Relaxed structures from a DFT study of the aqueous equilibrium [Mg(HO2)(H2O)5]⁺ ⇌ [Mg(HO2)(OH)(H2O)4] + H⁺; ligand, in any protonation state: peroxide

They can include metastable forms and fragments. Learned potentials proposed many of the starting structures.

A dissolved species (11 H, 1 Mg and 7 O atoms, charge +1, singlet), relaxed in B3LYP-D4 in a continuum of water:
19
pbc="F F F"
Mg 0.087 -0.141 0.075
O 0.839 2.613 -0.446
O 1.344 1.428 0.267
O -0.904 0.283 1.895
O -1.207 1.058 -1.075
O 1.058 -0.845 -1.666
O -1.231 -1.757 -0.175
O 1.364 -1.383 1.18
H 1.495 2.74 -1.152
H -1.828 0.017 2.023
H -0.841 1.185 2.248
H -2.075 1.288 -0.712
H -0.664 1.886 -1.033
H 0.536 -1.275 -2.361
H 1.648 -0.227 -2.127
H -1.201 -2.49 0.459
H -2.173 -1.584 -0.329
H 1.521 -1.181 2.115
H 2.232 -1.615 0.813

A dissolved species (9 H, 1 Mg and 6 O atoms, charge +1, singlet), relaxed in B3LYP-D4 in a continuum of water:
16
pbc="F F F"
Mg -0.218 0.17 -0.009
O -1.402 1.327 -1.111
O -0.157 1.192 -1.927
O 1.586 -0.816 0.126
O -0.982 -1.6 -0.807
O 0.708 1.784 0.93
O -1.157 -0.27 1.762
H -1.626 -1.542 -1.531
H -1.456 -1.167 1.977
H 1.814 -1.574 -0.435
H 0.651 2.662 0.52
H 2.414 -0.335 0.278
H -0.426 -2.368 -1.01
H -0.896 0.139 2.601
H -0.445 0.665 -2.693
H 1.59 1.733 1.329

A dissolved species (9 H, 1 Mg and 6 O atoms, charge +1, singlet), relaxed in B3LYP-D4 in a continuum of water:
16
pbc="F F F"
Mg 0.124 -0.13 0.112
O -2.426 -1.406 -0.256
O -0.991 -1.685 -0.383
O 0.896 0.193 1.965
O 1.811 -1.242 -0.33
O -1.58 0.921 0.655
O 0.658 1.318 -1.213
H -2.736 -1.436 -1.177
H 1.806 -0.011 2.233
H 0.577 0.885 2.564
H 1.801 -1.899 -1.044
H 2.693 -0.838 -0.353
H -1.806 1.784 0.275
H -2.263 0.28 0.34
H 1.353 1.224 -1.883
H 0.083 2.042 -1.505

A dissolved species with 12 outer waters (35 H, 1 Mg and 19 O atoms, charge +1, singlet), relaxed in B3LYP-D4 in a continuum of water:
55
pbc="F F F"
Mg -0.487 0.153 -0.385
O 0.076 2.956 -1.21
O 0.64 1.931 -0.333
O -1.193 0.442 1.628
O -2.078 1.366 -1.124
O 0.118 -0.233 -2.334
O -1.781 -1.463 -0.45
O 1.15 -0.892 0.387
H 0.497 2.741 -2.075
H -2.109 0.81 1.593
H -0.664 1.17 2.033
H -2.727 1.591 -0.421
H -1.566 2.191 -1.286
H 0.416 -1.136 -2.587
H 0.696 0.419 -2.787
H -1.706 -2.2 0.206
H -1.955 -1.901 -1.318
H 1.366 -0.863 1.355
H 2.021 -0.798 -0.084
O 3.506 -0.689 -0.904
H 4.246 -0.942 -0.332
H 3.545 0.299 -0.964
O 0.632 -2.897 -2.796
H 1.264 -3.295 -3.411
H 0.839 -3.265 -1.901
O 3.134 1.967 -1.102
H 3.638 2.691 -0.703
H 2.206 1.991 -0.697
O -2.123 -2.799 -2.827
H -2.43 -2.227 -3.546
H -1.155 -2.901 -2.977
O 0.951 -3.585 -0.159
H 1.06 -2.635 0.095
H 1.765 -4.026 0.129
O -1.438 -3.529 1.324
H -0.565 -3.734 0.926
H -1.237 -2.985 2.119
O 0.201 2.746 2.085
H 1.008 2.978 2.565
H 0.47 2.524 1.132
O -2.191 4.088 2.045
H -1.29 3.687 2.122
H -2.398 4.419 2.932
O 1.727 -1 3.031
H 1.895 -0.138 3.44
H 0.823 -1.255 3.332
O 1.568 1.886 -3.325
H 1.818 2.17 -4.217
H 2.365 1.988 -2.756
O -3.487 1.856 1.208
H -3.154 2.719 1.568
H -4.401 1.755 1.512
O -0.916 -1.669 3.333
H -1.452 -1.595 4.137
H -1.142 -0.883 2.775

A dissolved species (10 H, 1 Mg and 7 O atoms, singlet), relaxed in B3LYP-D4 in a continuum of water:
18
pbc="F F F"
Mg -0.226 0.061 -0.375
O 1.866 0.63 -0.709
O 2.356 1.101 0.603
O -2.059 -0.383 0.565
O 0.108 -1.862 -1.175
O -0.978 0.631 -2.086
O -0.095 1.991 0.563
O 0.733 -0.723 1.385
H -2.849 -0.39 0.001
H -1.075 1.58 -2.231
H 0.182 -2.629 -0.586
H 1.5 -0.059 1.349
H 2.486 -0.081 -0.945
H -0.436 -2.155 -1.923
H -0.545 2.101 1.413
H -2.143 -1.161 1.139
H 0.885 1.921 0.777
H 0.292 -0.574 2.234

A dissolved species (8 H, 1 Mg and 6 O atoms, singlet), relaxed in B3LYP-D4 in a continuum of water:
15
pbc="F F F"
Mg 0.094 0.333 -0.192
O 0.804 -1.338 -1.035
O -0.218 -2.371 -1.249
O -1.841 -0.529 -0.3
O 2.128 0.857 0.039
O -0.275 2.025 -1.048
O -0.061 0.276 1.872
H 2.744 0.291 0.53
H -1.188 2.207 -1.304
H 0.544 0.779 2.439
H -2.362 -0.696 0.5
H -0.246 -2.453 -2.217
H 2.361 1.768 0.279
H -1.569 -1.415 -0.647
H -0.916 0.264 2.332

A dissolved species (6 H, 1 Mg and 5 O atoms, singlet), relaxed in B3LYP-D4 in a continuum of water:
12
pbc="F F F"
Mg 0.021 0.069 -0.61
O 1.863 0.296 -1.234
O 2.123 0.384 0.231
O -0.166 -1.6 0.545
O -0.584 1.638 0.541
O -1.24 -0.098 -2.036
H -0.968 -2.146 0.54
H -2.181 -0.194 -1.841
H -0.178 1.85 1.396
H 2.621 -0.43 0.417
H 0.204 -1.666 1.44
H -1.516 1.897 0.61

A dissolved species (10 H, 1 Mg and 7 O atoms, singlet), relaxed in B3LYP-D4 in a continuum of water:
18
pbc="F F F"
Mg 0.111 -0.058 0.308
O -1.7 -0.16 1.22
O -2.799 0.082 0.269
O 0.207 2.087 0.316
O 2.094 -0.129 -0.662
O 0.124 -2.178 -0.053
O -0.882 0.244 -1.55
O 1.341 -0.118 1.874
H 1.356 -0.917 2.418
H -0.834 -0.479 -2.194
H -0.74 -2.608 -0.154
H 0.295 2.553 -0.53
H 2.449 0.69 -1.04
H -3.137 0.952 0.541
H 2.375 -0.133 0.285
H 0.869 2.489 0.9
H 0.672 -2.532 -0.771
H -1.8 0.214 -1.177

A dissolved species (10 H, 1 Mg and 7 O atoms, singlet), relaxed in B3LYP-D4 in a continuum of water:
18
pbc="F F F"
Mg -0.332 -0.226 0.181
O 1.316 -0.659 -0.971
O 2.077 0.595 -1.122
O -1.488 -1.306 -1.277
O -0.437 1.566 -1.031
O -1.884 0.157 1.328
O 1.106 0.778 1.47
O -0.019 -2.071 1.214
H 2.7 0.39 -1.838
H -2.448 -1.168 -1.261
H -1.229 -1.208 -2.207
H -0.62 2.408 -0.586
H 0.505 1.61 -1.306
H -2.342 0.996 1.186
H 0.823 1.601 1.898
H 1.836 1.029 0.874
H 0.901 -2.333 1.376
H -0.465 -2.159 2.071

A dissolved species (10 H, 1 Mg and 7 O atoms, singlet), relaxed in B3LYP-D4 in a continuum of water:
18
pbc="F F F"
Mg -0.095 -0.017 -0.19
O 2.763 0.851 0.139
O 1.533 1.195 0.826
O 0.532 -1.579 1.09
O -1.618 -1.263 -0.957
O 1.401 -0.501 -1.431
O -0.913 1.672 -0.868
O -1.366 0.64 1.479
H -1.722 -2.161 -0.606
H 2.34 0.263 -0.637
H 1.348 -0.113 -2.315
H -0.954 1.052 2.254
H -1.511 1.649 -1.626
H -0.093 -1.972 1.719
H 1 -2.327 0.687
H -2.517 -0.9 -1.012
H -1.541 1.373 0.837
H 1.415 2.138 0.611

A dissolved species (8 H, 1 Mg and 6 O atoms, singlet), relaxed in B3LYP-D4 in a continuum of water:
15
pbc="F F F"
Mg -0.001 -0.059 0.216
O -1.182 1.393 0.952
O -0.366 1.012 2.142
O -0.659 -0.197 -1.768
O 1.405 1.42 -0.386
O -1.454 -1.51 0.764
O 1.378 -1.397 0.532
H -0.055 0.043 -2.488
H -2.397 -1.318 0.64
H 2.298 -1.144 0.387
H 0.211 1.784 2.274
H 2.18 1.161 -0.908
H -1.334 -2.431 0.486
H 1.088 2.247 -0.781
H -1.112 -1.003 -2.062

A dissolved species (8 H, 1 Mg and 6 O atoms, singlet), relaxed in B3LYP-D4 in a continuum of water:
15
pbc="F F F"
Mg -0.126 -0.074 0.384
O -1.333 0.804 -1.319
O -1.373 -0.196 -2.367
O 1.212 -0.877 1.779
O 1.378 1.093 -0.404
O -0.417 -1.719 -0.647
O -1.266 0.696 1.728
H 1.996 -1.364 1.482
H 0.329 -2.29 -0.869
H 1.194 1.875 -0.948
H -2.05 1.185 1.45
H -2.27 0.911 -1.074
H 2.192 1.287 0.087
H -0.974 -0.992 -1.812
H 1.507 -0.341 2.532

A dissolved species with 12 outer waters (32 H, 1 Mg and 18 O atoms, singlet), relaxed in B3LYP-D4 in a continuum of water:
51
pbc="F F F"
Mg -0.587 -0.129 0.757
O 0.341 -1.659 -0.216
O -0.436 -2.318 -1.258
O -2.087 -1.354 1.464
O 1.266 0.272 1.562
O -1.165 0.986 -0.761
O -1.321 1.174 2.227
H 2.072 -0.271 1.387
H -1.063 0.602 -1.65
H -0.973 2.066 2.475
H -2.937 -0.896 1.641
H 0.262 -2.84 -1.722
H 1.556 1.216 1.506
H -2.285 -2.218 1.025
H -2.298 1.204 2.292
O 1.914 -3.553 -2.177
H 2.296 -2.649 -2.155
H 2.055 -3.867 -1.263
O 1.766 1.423 -2.985
H 1.388 2.052 -2.329
H 2.097 0.665 -2.444
O -4.005 0.593 1.85
H -4.029 1.017 0.949
H -4.872 0.743 2.254
O 0.469 2.956 -1.043
H -0.019 3.756 -1.287
H -0.232 2.214 -0.909
O -3.684 1.634 -0.607
H -3.735 2.601 -0.633
H -2.692 1.413 -0.684
O 3.5 -1.265 1.094
H 3.082 -2.162 1.082
H 4.166 -1.287 1.798
O 2.463 -0.824 -1.57
H 1.631 -1.052 -1.054
H 3.146 -0.799 -0.876
O 1.951 -3.481 0.729
H 1.244 -2.817 0.445
H 1.576 -3.977 1.472
O 1.825 2.922 1.246
H 1.389 3.026 0.354
H 2.72 3.285 1.166
O -0.205 3.551 2.946
H -0.671 4.333 2.614
H 0.595 3.466 2.373
O -0.643 0.203 -3.59
H -1.152 0.791 -4.168
H 0.226 0.66 -3.469
O -2.341 -3.666 0.073
H -1.595 -3.31 -0.477
H -1.972 -4.427 0.547

A dissolved species with 12 outer waters (32 H, 1 Mg and 18 O atoms, singlet), relaxed in B3LYP-D4 in a continuum of water:
51
pbc="F F F"
Mg 0.045 0.346 -0.434
O -1.379 1.337 -1.85
O -1.306 0.578 -3.081
O 1.266 -0.673 0.858
O 1.602 1.315 -1.33
O -0.439 -1.202 -1.575
O -0.865 1.365 0.984
H 2.196 -0.426 1.064
H 0.304 -1.797 -1.788
H 1.447 1.719 -2.223
H -1.553 1.971 0.677
H -2.338 1.214 -1.558
H 2.129 1.939 -0.77
H -0.937 -0.308 -2.674
H 0.88 -1.144 1.644
O 0.946 1.982 -3.861
H 0.096 1.492 -3.746
H 0.687 2.897 -4.051
O -3.88 0.98 -1.127
H -4.029 0.553 -0.242
H -4.358 1.822 -1.088
O 3.878 0.146 1.116
H 3.71 1.112 0.998
H 4.395 0.059 1.93
O 0.922 2.789 2.277
H 0.205 2.265 1.789
H 0.54 3.665 2.434
O -2.322 -2.561 -0.39
H -1.599 -2.052 -0.888
H -2.823 -3.036 -1.068
O -2.043 -0.092 2.752
H -1.562 0.519 2.085
H -2.155 0.431 3.559
O -4.334 -0.257 1.258
H -5.047 0.183 1.745
H -3.545 -0.21 1.857
O 0.008 -1.942 2.871
H -0.757 -1.321 2.926
H -0.356 -2.741 2.42
O -1.115 -4.072 1.501
H -0.464 -4.642 1.065
H -1.56 -3.575 0.763
O 2.964 2.666 0.56
H 2.233 2.821 1.224
H 3.444 3.503 0.469
O 3.587 -0.667 -1.604
H 3.901 -0.592 -0.682
H 2.889 0.023 -1.639
O 1.934 -2.837 -2.041
H 1.986 -3.431 -1.278
H 2.573 -2.11 -1.839

A dissolved species with 12 outer waters (34 H, 1 Mg and 19 O atoms, singlet), relaxed in B3LYP-D4 in a continuum of water:
54
pbc="F F F"
Mg -0.691 0.398 0.795
O -0.25 -1.59 0.355
O -1.2 -2.453 1.062
O -2.664 -0.163 0.153
O 1.259 0.869 1.455
O -1.333 2.248 1.352
O -1.087 -0.363 2.773
H 2.082 0.424 1.146
H -1.909 2.653 0.689
H -1.83 0.107 3.203
H -3.453 0.176 0.647
H -0.719 -3.317 1.112
H 1.426 1.835 1.444
H -2.709 -1.131 0.222
H -1.374 -1.276 2.57
O -0.137 0.952 -1.16
H -0.719 0.675 -1.912
H 0.071 1.915 -1.299
O -0.72 -2.369 -2.09
H -0.561 -2.057 -1.136
H -1.278 -3.158 -2.025
O 0.634 3.531 -1.473
H 0.808 3.713 -0.521
H 1.518 3.366 -1.876
O 0.857 3.601 1.274
H 0.902 4.314 1.926
H -0.062 3.16 1.373
O -4.76 0.853 1.581
H -5.323 0.162 1.962
H -4.205 1.183 2.333
O 2.085 -2.808 0.192
H 2.18 -2.873 -0.786
H 1.216 -2.31 0.298
O 2.012 -2.54 -2.625
H 1.03 -2.572 -2.557
H 2.216 -1.585 -2.51
O 0.349 -4.737 1.151
H 0.114 -5.392 0.477
H 1.109 -4.237 0.77
O 3.436 -0.504 0.521
H 3.085 -1.433 0.49
H 4.312 -0.543 0.934
O 2.432 0.178 -1.971
H 1.514 0.383 -1.674
H 2.918 0 -1.135
O -1.661 -0.074 -3.171
H -1.38 -0.981 -2.885
H -1.255 0.056 -4.041
O 3.026 2.772 -2.683
H 2.912 1.818 -2.447
H 3.827 3.054 -2.214
O -2.877 1.68 3.334
H -2.257 2.017 2.589
H -2.918 2.373 4.008
